Relaxed point defects in Ba2Y2O5 (C2/m)

Each is one defect in a periodic cell, named by the atoms that it adds and removes. Nearby atoms may have rearranged, and its site needn't be the most stable one. Unless it was free, the lattice is the bulk crystal's, which may come from another functional.

One interstitial Be atom (Ba16BeO40Y16), relaxed in r2SCAN with the lattice free:
73
Lattice="3.914 8.6592 -5.9173 -3.914 8.6591 5.9173 20.1122 0 -11.8455" pbc="T T T"
O 21.568 8.625 -16.153
Y 20.32 8.662 -14.321
O 19.69 6.492 -14.054
O 19.71 10.825 -14.096
Ba 15.657 8.693 -11.99
Ba 18.411 6.492 -11.704
Ba 18.402 10.888 -11.74
O 17.681 4.21 -10.179
O 17.681 8.773 -10.179
O 17.654 13.018 -10.235
O 14.382 4.32 -9.6
O 14.382 8.664 -9.6
O 14.369 13.001 -9.624
Y 13.708 6.492 -9.443
Y 13.735 10.843 -9.423
Y 16.36 4.377 -8.41
Y 10.318 6.492 -8.362
Y 16.36 8.607 -8.41
Y 10.295 10.844 -8.38
Y 16.406 12.981 -8.404
O 15.695 6.492 -8.209
O 9.638 8.663 -8.25
O 15.796 10.818 -8.179
O 12.505 2.169 -7.582
O 12.479 6.492 -7.58
O 12.505 10.815 -7.581
O 12.52 15.151 -7.514
Ba 11.705 4.313 -6.092
Ba 11.705 8.671 -6.092
Ba 11.743 12.95 -6.073
O 10.005 6.492 -5.97
O 10.061 2.183 -5.927
O 10.061 10.801 -5.927
O 10.052 15.151 -5.904
Ba 8.355 4.366 -5.789
Ba 5.453 6.492 -5.792
Ba 14.446 6.492 -5.807
Ba 8.355 8.618 -5.789
Ba 14.488 10.755 -5.823
Ba 8.36 12.951 -5.751
O 7.578 2.222 -4.325
O 7.578 10.762 -4.325
O 7.549 15.151 -4.32
O 7.582 6.492 -4.237
O 10.455 8.641 -3.707
O 4.327 10.766 -3.72
Y 3.747 12.871 -3.637
O 4.207 6.492 -3.529
Y 9.795 6.492 -3.459
Y 9.821 10.8 -3.505
Y 3.645 4.335 -3.415
Y 3.645 8.649 -3.415
Y 6.381 10.799 -2.463
Y 6.366 6.492 -2.351
Be 3.064 15.151 -2.355
O 5.724 12.979 -2.332
O 5.711 4.331 -2.219
O 5.711 8.652 -2.219
O 2.63 13.759 -1.823
O 2.63 16.543 -1.823
O 2.417 4.28 -1.622
O 2.417 8.704 -1.622
Ba 1.662 2.151 -0.172
Ba 1.707 6.492 -0.223
Ba 1.662 10.833 -0.172
O 0.065 12.987 -0.092
O 0.035 4.321 0.033
O 0.035 8.662 0.033
Ba 4.446 8.691 0.166
O 0.413 10.877 2.197
Y -0.167 8.772 2.28
O 0.182 6.492 2.36
O -3.849 8.656 5.825
